Relaxed structures from a DFT study of PO adsorbed on Al/Ni-terminated NiAl(110)

They can include metastable forms and reference structures, such as a clean host or a free molecule. Learned potentials proposed many of the starting structures, and made any amorphous part.

A slab (Al32Ni32OP), relaxed in rev-vdW-DF2 with the first 32 atoms held:
66
Lattice="9.9787 0 0 -3.3262 9.408 0 0 0 22.5" pbc="T T F"
Ni 0 0 6
Al 2.495 0 6
Ni 4.989 0 6
Al 7.484 0 6
Al -0.832 2.352 6
Ni 1.663 2.352 6
Al 4.158 2.352 6
Ni 6.652 2.352 6
Ni -1.663 4.704 6
Al 0.832 4.704 6
Ni 3.326 4.704 6
Al 5.821 4.704 6
Al -2.495 7.056 6
Ni 0 7.056 6
Al 2.495 7.056 6
Ni 4.989 7.056 6
Al 0.832 1.176 8.037
Ni 3.326 1.176 8.037
Al 5.821 1.176 8.037
Ni 8.316 1.176 8.037
Ni 0 3.528 8.037
Al 2.495 3.528 8.037
Ni 4.989 3.528 8.037
Al 7.484 3.528 8.037
Al -0.832 5.88 8.037
Ni 1.663 5.88 8.037
Al 4.158 5.88 8.037
Ni 6.653 5.88 8.037
Ni -1.663 8.232 8.037
Al 0.832 8.232 8.037
Ni 3.326 8.232 8.037
Al 5.821 8.232 8.037
Ni 1.67 2.338 10.031
Al -0.819 2.354 10.024
Ni 6.655 2.369 10.034
Ni -1.663 4.703 10.023
Al 0.851 4.69 10.043
Ni 3.341 4.702 10.031
Al 2.497 7.043 10.024
Ni 0.001 7.056 10.023
Ni 1.648 9.399 10.034
Al 7.465 0.013 10.062
Al 4.164 2.348 10.061
Al 5.828 4.718 10.066
Al -2.492 7.054 10.061
Ni 5.014 7.084 10.099
Al -0.843 9.397 10.067
Ni 6.634 9.375 10.099
Ni 8.319 1.264 11.94
Ni 3.245 8.2 11.94
Ni 3.33 1.165 11.978
Ni 0.02 3.494 11.963
Ni 5.001 3.528 11.978
Ni 1.702 5.872 11.963
Al 0.85 1.167 12.144
Al -0.729 5.808 12.09
Al 4.172 5.866 12.143
Ni 6.76 5.91 12.066
Ni -1.656 8.12 12.066
Al 5.824 1.174 12.159
Al 2.512 3.516 12.161
Al 7.492 3.548 12.175
Al 0.815 8.218 12.175
Al 5.642 8.36 12.321
P 7.352 7.148 13.846
O 6.036 8.08 14.078

A slab (Al32Ni32OP), relaxed in rev-vdW-DF2 with the first 32 atoms held:
66
Lattice="9.9787 0 0 -3.3262 9.408 0 0 0 22.5" pbc="T T F"
Ni 0 0 6
Al 2.495 0 6
Ni 4.989 0 6
Al 7.484 0 6
Al -0.832 2.352 6
Ni 1.663 2.352 6
Al 4.158 2.352 6
Ni 6.652 2.352 6
Ni -1.663 4.704 6
Al 0.832 4.704 6
Ni 3.326 4.704 6
Al 5.821 4.704 6
Al -2.495 7.056 6
Ni 0 7.056 6
Al 2.495 7.056 6
Ni 4.989 7.056 6
Al 0.832 1.176 8.037
Ni 3.326 1.176 8.037
Al 5.821 1.176 8.037
Ni 8.316 1.176 8.037
Ni 0 3.528 8.037
Al 2.495 3.528 8.037
Ni 4.989 3.528 8.037
Al 7.484 3.528 8.037
Al -0.832 5.88 8.037
Ni 1.663 5.88 8.037
Al 4.158 5.88 8.037
Ni 6.653 5.88 8.037
Ni -1.663 8.232 8.037
Al 0.832 8.232 8.037
Ni 3.326 8.232 8.037
Al 5.821 8.232 8.037
Ni 0.01 -0.001 10.03
Al 7.498 0.017 10.049
Ni 1.667 2.342 10.03
Al -0.83 2.351 10.044
Al 4.159 2.351 10.045
Ni 6.651 2.36 10.03
Al 0.821 4.686 10.049
Al 5.816 4.707 10.042
Ni 8.308 4.703 10.03
Al -2.493 7.055 10.045
Al -0.825 9.403 10.042
Ni 3.312 4.718 10.062
Ni 0.02 7.046 10.06
Al 2.496 7.055 10.117
Ni 4.971 7.065 10.062
Ni 1.68 9.392 10.06
Ni 3.327 1.183 11.963
Ni 8.348 1.214 11.976
Ni -0.024 3.485 11.976
Ni 4.996 3.514 11.963
Ni 6.668 5.878 11.963
Ni -1.669 8.229 11.963
Ni 1.572 5.742 12.098
Al 4.217 5.838 12.138
Al 0.781 8.267 12.138
Ni 3.426 8.364 12.097
Al 0.839 1.171 12.182
Al 5.826 1.205 12.18
Al 2.497 3.492 12.18
Al 7.484 3.528 12.181
Al -0.857 5.866 12.18
Al 5.855 8.242 12.18
P 2.499 7.053 13.573
O 2.496 7.055 15.073

A slab (Al32Ni32OP), relaxed in rev-vdW-DF2 with the first 32 atoms held:
66
Lattice="9.9787 0 0 -3.3262 9.408 0 0 0 22.5" pbc="T T F"
Ni 0 0 6
Al 2.495 0 6
Ni 4.989 0 6
Al 7.484 0 6
Al -0.832 2.352 6
Ni 1.663 2.352 6
Al 4.158 2.352 6
Ni 6.652 2.352 6
Ni -1.663 4.704 6
Al 0.832 4.704 6
Ni 3.326 4.704 6
Al 5.821 4.704 6
Al -2.495 7.056 6
Ni 0 7.056 6
Al 2.495 7.056 6
Ni 4.989 7.056 6
Al 0.832 1.176 8.037
Ni 3.326 1.176 8.037
Al 5.821 1.176 8.037
Ni 8.316 1.176 8.037
Ni 0 3.528 8.037
Al 2.495 3.528 8.037
Ni 4.989 3.528 8.037
Al 7.484 3.528 8.037
Al -0.832 5.88 8.037
Ni 1.663 5.88 8.037
Al 4.158 5.88 8.037
Ni 6.653 5.88 8.037
Ni -1.663 8.232 8.037
Al 0.832 8.232 8.037
Ni 3.326 8.232 8.037
Al 5.821 8.232 8.037
Al 2.507 0.008 10.031
Al 4.18 2.348 10.043
Ni 1.693 2.361 10.012
Ni -1.659 4.706 10.019
Al 0.833 4.698 10.038
Ni 3.336 4.696 10.024
Al 5.828 4.689 10.038
Al -2.49 7.045 10.044
Al 2.484 7.029 10.023
Ni -0.003 7.052 10.022
Al -0.815 2.347 10.079
Ni 6.685 2.317 10.068
Ni 4.984 7.059 10.071
Ni 1.692 9.397 10.057
Al 4.172 9.393 10.135
Ni 6.639 9.384 10.092
Ni -1.622 8.239 11.928
Ni 3.351 1.173 11.967
Ni 4.996 3.542 11.966
Ni 0.047 3.572 11.983
Ni 1.646 5.844 11.962
Ni 6.658 5.844 11.96
Al 0.899 1.209 12.111
Al 5.795 1.233 12.141
Ni 8.351 1.322 12.119
Ni 3.24 8.065 12.054
Al 2.514 3.524 12.175
Al 7.502 3.571 12.167
Al 4.167 5.834 12.175
Al -0.831 5.888 12.172
Al 5.903 8.141 12.211
Al 0.812 8.219 12.161
O 5.578 9.313 13.606
P 3.883 9.29 13.731

A slab (Al32Ni32OP), relaxed in rev-vdW-DF2 with the first 32 atoms held:
66
Lattice="9.9787 0 0 -3.3262 9.408 0 0 0 22.5" pbc="T T F"
Ni 0 0 6
Al 2.495 0 6
Ni 4.989 0 6
Al 7.484 0 6
Al -0.832 2.352 6
Ni 1.663 2.352 6
Al 4.158 2.352 6
Ni 6.652 2.352 6
Ni -1.663 4.704 6
Al 0.832 4.704 6
Ni 3.326 4.704 6
Al 5.821 4.704 6
Al -2.495 7.056 6
Ni 0 7.056 6
Al 2.495 7.056 6
Ni 4.989 7.056 6
Al 0.832 1.176 8.037
Ni 3.326 1.176 8.037
Al 5.821 1.176 8.037
Ni 8.316 1.176 8.037
Ni 0 3.528 8.037
Al 2.495 3.528 8.037
Ni 4.989 3.528 8.037
Al 7.484 3.528 8.037
Al -0.832 5.88 8.037
Ni 1.663 5.88 8.037
Al 4.158 5.88 8.037
Ni 6.653 5.88 8.037
Ni -1.663 8.232 8.037
Al 0.832 8.232 8.037
Ni 3.326 8.232 8.037
Al 5.821 8.232 8.037
Ni 1.69 2.304 10.022
Al 9.148 2.339 10.017
Al 0.854 4.674 10.039
Ni 3.334 4.717 10.021
Ni -0.018 7.023 10.048
Al 2.481 7.08 10.029
Ni 4.953 7.096 9.998
Ni 6.654 9.392 10.025
Ni 4.968 0.014 10.053
Al 7.462 0.041 10.058
Al 4.169 2.365 10.062
Ni 6.662 2.391 10.052
Ni -1.648 4.696 10.092
Al 5.829 4.723 10.056
Al 7.48 7.045 10.068
Al -0.846 9.361 10.113
Ni 0.069 3.39 11.897
Ni 1.709 5.896 11.93
Ni 3.352 1.188 11.979
Ni 8.309 1.288 11.99
Ni 5.017 3.572 11.983
Ni 6.378 6.085 11.98
Ni 3.257 8.278 11.966
Al 5.694 8.363 12.127
Al 0.862 1.103 12.169
Al 5.824 1.235 12.182
Al 2.518 3.522 12.15
Al -0.648 5.779 12.177
Al 4.068 5.912 12.19
Ni -1.725 8.013 12.176
Al 0.798 8.228 12.176
Al 7.517 3.684 12.343
O -1.649 5.005 13.556
P 7.475 6.581 13.78
